Relaxed structures: Fm-3m CoSi2(110) on P6422 TaSi2(10-10)

3 cells of CoSi2(110) on 2 of TaSi2(10-10), with [1-1-2] along [0001]; the film is strained by +3.7% and +0.8% in the plane and −2.0% along its normal. The learned potential PET-MAD placed the film on the substrate, for up to three pairs of terminations. DFT then relaxed up to 6 Å on each side of the interface, with the rest of the substrate held and the rest of the film rigid, and the same atoms of each slab alone.

The interface (21 Co, 78 Si and 18 Ta atoms), relaxed in r2SCAN+rVV10:
117
Lattice="0 6.5525 0 -9.5344 0 0 0 0 38.4" pbc="T T F"
Si -8.162 2.404 7.351
Si -3.395 2.404 7.351
Si -6.132 6.343 7.355
Si -1.365 6.343 7.355
Si -4.768 4.369 7.778
Si -0.001 4.369 7.778
Ta -8.403 0.007 8.506
Ta -3.635 0.007 8.506
Ta -5.897 2.18 8.509
Ta -1.13 2.18 8.509
Si -7.15 4.37 9.13
Si -2.383 4.37 9.13
Si -6.037 0.018 9.936
Si -1.27 0.018 9.936
Si -8.261 2.169 9.936
Si -3.494 2.169 9.936
Ta -4.77 4.369 10.554
Ta -0.003 4.369 10.554
Si -6.005 2.205 11.211
Si -1.238 2.205 11.211
Si -8.296 6.534 11.207
Si -3.529 6.534 11.207
Si -7.152 4.369 11.824
Si -2.385 4.369 11.824
Ta -5.959 0 12.588
Ta -1.192 0 12.588
Ta -8.343 2.184 12.588
Ta -3.575 2.184 12.588
Si 0 4.369 13.326
Si -4.768 4.369 13.352
Si -8.405 0.001 14
Si -3.632 0.003 14.019
Si -5.902 2.182 14.019
Si -1.13 2.183 14
Ta -7.142 4.375 14.625
Ta -2.393 4.362 14.625
Si -5.904 0 15.327
Si -8.372 2.193 15.305
Si -3.631 2.185 15.327
Si -1.163 6.545 15.305
Si 0 4.369 15.851
Si -4.767 4.369 15.956
Ta -5.938 2.217 16.748
Ta -1.175 2.225 16.666
Ta -8.36 6.513 16.667
Ta -3.597 6.521 16.748
Si -7.118 4.379 17.642
Si -2.416 4.359 17.642
Si -1.201 0.035 18.038
Si -8.336 2.153 18.037
Si -3.539 2.207 18.007
Si -5.995 6.531 18.006
Ta 0 4.371 18.553
Ta -4.767 4.371 18.91
Co -6.346 2.194 20.077
Co -3.184 6.551 20.073
Si -5.473 0.084 20.29
Si -4.059 2.108 20.291
Si -7.251 4.318 20.277
Si -2.282 4.425 20.276
Si -8.693 2.292 20.358
Si -0.837 6.45 20.359
Co -9.533 4.371 20.883
Si -7.122 1.137 22
Si -2.411 1.056 21.999
Co 0.001 1.097 22.05
Co -3.28 3.277 22.002
Co -6.252 5.468 22.002
Si -5.596 3.258 22.056
Si -3.937 5.487 22.055
Si -1.034 3.089 22.261
Si -8.499 5.656 22.261
Co 0.001 4.373 23.812
Si -5.512 0.014 23.91
Co -3.16 0.021 23.89
Si -0.825 0.004 23.926
Si -8.708 2.189 23.926
Co -6.374 2.171 23.891
Si -4.021 2.179 23.911
Si -7.122 4.353 23.911
Si -2.411 4.393 23.911
Co -9.533 1.097 25.751
Si -7.189 1.077 25.752
Si -2.345 1.115 25.75
Si -5.523 3.3 25.75
Co -3.177 3.281 25.751
Si -0.833 3.261 25.752
Si -4.011 5.445 25.752
Si -8.701 5.484 25.75
Co -6.355 5.465 25.751
Si -5.521 0.026 27.569
Co -3.178 0.006 27.585
Si -8.7 2.21 27.569
Co -6.356 2.19 27.585
Si -4.011 2.172 27.571
Si -7.189 4.356 27.571
Si -2.343 4.395 27.569
Co 0 4.374 27.585
Si -0.832 6.54 27.571
Si -7.185 1.083 29.418
Si -2.349 1.119 29.419
Co -0.001 1.1 29.43
Si -5.527 3.303 29.419
Co -3.179 3.284 29.43
Si -0.829 3.267 29.418
Si -8.706 5.487 29.419
Co -6.357 5.468 29.43
Si -4.007 5.451 29.418
Co -3.182 0.009 31.194
Si -5.473 0.092 31.154
Si -4.07 2.108 31.151
Co -6.36 2.193 31.194
Si -8.651 2.276 31.154
Si -7.248 4.293 31.151
Co -0.004 4.377 31.194
Si -2.295 4.46 31.154
Si -0.892 6.477 31.151

The strained slab of Fm-3m CoSi2(110) alone (21 Co and 42 Si atoms), relaxed in r2SCAN+rVV10:
63
Lattice="0 6.5525 0 -9.5344 0 0 0 0 24" pbc="T T F"
Co -3.179 0.008 6.489
Co -6.357 2.192 6.489
Co -0.001 4.376 6.489
Si -5.494 0.069 6.553
Si -4.042 2.131 6.553
Si -8.672 2.253 6.553
Si -7.22 4.315 6.553
Si -2.316 4.437 6.553
Si -0.864 6.499 6.553
Si -7.176 1.089 8.302
Si -2.36 1.111 8.302
Co -0.001 1.1 8.301
Si -5.538 3.295 8.302
Co -3.179 3.284 8.301
Si -0.82 3.273 8.302
Si -8.716 5.479 8.302
Co -6.357 5.468 8.301
Si -3.998 5.457 8.302
Si -5.528 0.027 10.156
Co -3.178 0.007 10.153
Si -8.706 2.211 10.156
Co -6.356 2.191 10.153
Si -4.006 2.172 10.156
Si -7.184 4.356 10.156
Si -2.35 4.395 10.156
Co 0 4.375 10.153
Si -0.828 6.54 10.156
Si -7.189 1.08 12.001
Si -2.345 1.118 12
Co 0.001 1.099 12.001
Si -5.523 3.302 12
Co -3.177 3.283 12.001
Si -0.833 3.264 12.001
Si -4.011 5.448 12.001
Si -8.701 5.486 12
Co -6.356 5.467 12.001
Si -5.522 0.029 13.819
Co -3.179 0.008 13.835
Si -8.7 2.213 13.819
Co -6.357 2.192 13.835
Si -4.011 2.175 13.821
Si -7.189 4.359 13.821
Si -2.344 4.397 13.819
Co 0 4.377 13.835
Si -0.833 6.543 13.821
Si -7.186 1.085 15.668
Si -2.349 1.121 15.669
Co -0.001 1.102 15.679
Si -5.528 3.306 15.669
Co -3.179 3.287 15.679
Si -0.829 3.269 15.668
Si -8.706 5.49 15.669
Co -6.357 5.471 15.679
Si -4.008 5.454 15.668
Co -3.182 0.011 17.444
Si -5.473 0.094 17.404
Si -4.07 2.111 17.401
Co -6.36 2.195 17.444
Si -8.652 2.279 17.404
Si -7.248 4.295 17.401
Co -0.004 4.38 17.444
Si -2.295 4.463 17.404
Si -0.892 6.479 17.401

The interface (21 Co, 78 Si and 18 Ta atoms), relaxed in r2SCAN+rVV10:
117
Lattice="0 6.5525 0 -9.5344 0 0 0 0 38.4" pbc="T T F"
Ta -7.15 4.369 7.388
Ta -2.383 4.369 7.388
Si -6.05 0.061 7.697
Si -1.283 0.061 7.697
Si -8.241 2.124 7.7
Si -3.474 2.124 7.7
Si -9.533 4.371 8.34
Si -4.766 4.371 8.34
Ta -8.334 6.541 9.149
Ta -3.567 6.541 9.149
Ta -5.968 2.202 9.155
Ta -1.201 2.202 9.155
Si -7.15 4.37 9.976
Si -2.383 4.37 9.976
Si -8.304 2.187 10.523
Si -3.537 2.187 10.523
Si -5.997 6.548 10.519
Si -1.23 6.548 10.519
Ta -4.768 4.366 11.231
Ta 0 4.366 11.231
Si -8.283 0.004 11.851
Si -3.516 0.004 11.851
Si -6.018 2.18 11.856
Si -1.251 2.18 11.856
Si -7.151 4.368 12.498
Si -2.384 4.368 12.498
Ta -5.959 0 13.253
Ta -1.192 0 13.253
Ta -8.343 2.184 13.253
Ta -3.575 2.184 13.253
Si -9.533 4.369 14.011
Si -4.763 4.37 14.02
Si -1.147 2.203 14.641
Si -8.384 6.543 14.646
Si -3.627 0 14.683
Si -5.907 2.193 14.652
Ta -7.144 4.368 15.33
Ta -2.384 4.378 15.338
Si -8.408 2.174 15.938
Si -5.876 6.55 15.945
Si -1.121 0.003 15.961
Si -3.675 2.181 15.953
Si -9.523 4.377 16.599
Si -4.771 4.383 16.636
Ta -6.002 2.171 17.338
Ta -1.271 2.229 17.346
Ta -8.261 6.534 17.401
Ta -3.556 0.029 17.468
Si -2.407 4.353 18.233
Si -7.172 4.313 18.331
Si -0.957 0.027 18.523
Si -8.596 2.315 18.49
Si -3.787 2.513 18.535
Si -5.869 6.306 18.554
Co -4.965 1.235 19.988
Si -0.911 3.36 20.13
Co -1.918 5.53 20.112
Si -7.309 1.204 20.223
Si -2.579 1.162 20.225
Si -5.795 3.385 20.244
Si -8.971 5.547 20.182
Co -8.125 3.448 20.283
Si -4.174 5.593 20.283
Co -8.12 0.102 21.982
Co -1.766 2.259 21.964
Co -4.936 4.458 22.018
Si -5.747 0.104 22.055
Si -0.952 0.071 22.053
Si -8.95 2.278 22.098
Si -4.141 2.275 22.057
Si -2.566 4.431 22.064
Si -7.3 4.492 22.123
Si -7.31 1.186 23.895
Co -4.939 1.179 23.88
Si -2.57 1.174 23.884
Co -8.121 3.362 23.917
Si -5.759 3.351 23.904
Si -0.952 3.364 23.881
Si -8.932 5.545 23.886
Co -1.759 5.546 23.887
Si -4.114 5.557 23.9
Co -8.116 0.085 25.745
Si -5.772 0.066 25.746
Si -0.927 0.104 25.745
Si -8.95 2.25 25.746
Si -4.105 2.288 25.745
Co -1.76 2.269 25.745
Si -2.594 4.434 25.746
Si -7.284 4.472 25.745
Co -4.938 4.454 25.745
Si -7.282 1.199 27.563
Co -4.939 1.179 27.579
Si -2.593 1.161 27.565
Si -5.771 3.345 27.565
Co -8.117 3.363 27.579
Si -0.926 3.383 27.563
Si -8.95 5.529 27.565
Co -1.761 5.547 27.579
Si -4.104 5.567 27.563
Co -8.118 0.089 29.424
Si -5.768 0.071 29.412
Si -0.932 0.108 29.413
Si -8.946 2.256 29.412
Si -4.11 2.292 29.413
Co -1.761 2.273 29.424
Si -2.59 4.44 29.412
Si -7.288 4.476 29.413
Co -4.939 4.457 29.424
Si -2.652 1.097 31.146
Si -7.234 1.265 31.148
Si -5.831 3.281 31.146
Si -0.878 3.449 31.148
Si -9.009 5.466 31.146
Si -4.056 5.633 31.148
Co -4.942 1.181 31.188
Co -8.121 3.366 31.188
Co -1.764 5.55 31.188
